Relaxed point defects in La2LiFeO6 (R-3)

Each is one defect in a periodic cell, named by the atoms that it adds and removes. Nearby atoms may have rearranged, and its site needn't be the most stable one. Unless it was free, the lattice is the bulk crystal's, which may come from another functional.

One O vacancy (Fe8La16Li8O47, net moment 2 μB), relaxed in r2SCAN+U:
79
Lattice="-5.4586 3.1515 8.7411 -5.4586 -3.1515 -8.7411 0 0 26.2233" pbc="T T T"
O -6.791 -2.089 -3.305
La -2.719 -1.563 -1.117
O -5.201 -1.509 -1.032
Fe -0.019 -0.007 -0.005
O -6.695 -0.904 1.049
O -9.531 -0.541 1.069
O -4.074 -0.521 1.078
O -4.319 -2.161 3.349
La -5.452 0.003 3.313
O -7.909 0.064 3.344
O -2.501 0.083 3.331
Fe -2.752 1.573 4.377
O -5.774 -1.659 5.415
O -9.387 0.603 5.406
O -3.92 0.612 5.447
O -6.792 1.097 5.435
La -2.726 -1.564 5.472
Li -5.508 -0.015 6.577
O -7.076 -0.585 7.594
La -2.792 1.585 7.634
O -4.222 -1.086 7.727
O -1.657 -0.584 7.662
O -5.26 1.617 7.735
Fe -2.757 -1.586 8.746
Fe -8.211 -1.545 8.752
O -3.012 -0.091 9.806
La -0.087 0.05 9.83
O -6.664 2.221 9.817
O -6.889 -2.114 9.885
O -8.58 -0.181 9.912
La -5.472 0.009 9.894
Li -5.482 -3.133 10.935
Li -8.215 1.554 10.945
Li -2.771 1.553 10.946
La -2.793 -1.565 12.039
O -1.438 0.497 12.048
O -4.276 0.996 12.047
La -5.479 3.105 12.044
La -8.116 -1.503 12.142
O -5.223 -1.506 12.059
O -6.898 0.584 12.063
Fe -5.468 0.013 13.115
Fe -0.011 0 13.112
La -2.787 1.562 14.15
La -5.464 -3.136 14.172
O -6.68 -0.989 14.182
O -9.525 -0.498 14.199
O -4.028 -0.545 14.172
O -5.726 1.522 14.176
Li -2.768 -1.565 15.307
Li -5.492 3.114 15.32
La -5.523 -0.087 16.263
O -4.303 -2.289 16.381
La -0.048 -0.013 16.401
O -7.976 0.074 16.434
O -4.323 1.977 16.623
O -2.679 -0.044 16.679
O -5.671 -1.581 18.462
O -6.74 1.059 18.519
O -9.357 0.587 18.56
Li -5.612 -0.052 19.754
O -4.116 -1.051 20.677
O -7.057 -0.61 20.795
O -1.565 -0.612 20.813
O -5.148 1.633 20.784
Fe -2.74 -1.566 21.84
O -8.458 -0.079 22.896
O -3.051 -0.086 22.897
La -5.497 0.001 22.944
O -6.634 2.191 22.934
Li -2.758 1.576 24.042
O -6.876 0.513 25.132
O -1.442 0.52 25.162
O -4.303 0.968 25.171
Fe -5.465 0.001 26.215
La -8.147 1.451 27.336
O -5.727 1.516 27.253
La -2.736 1.57 27.317
O -4.175 2.09 29.543
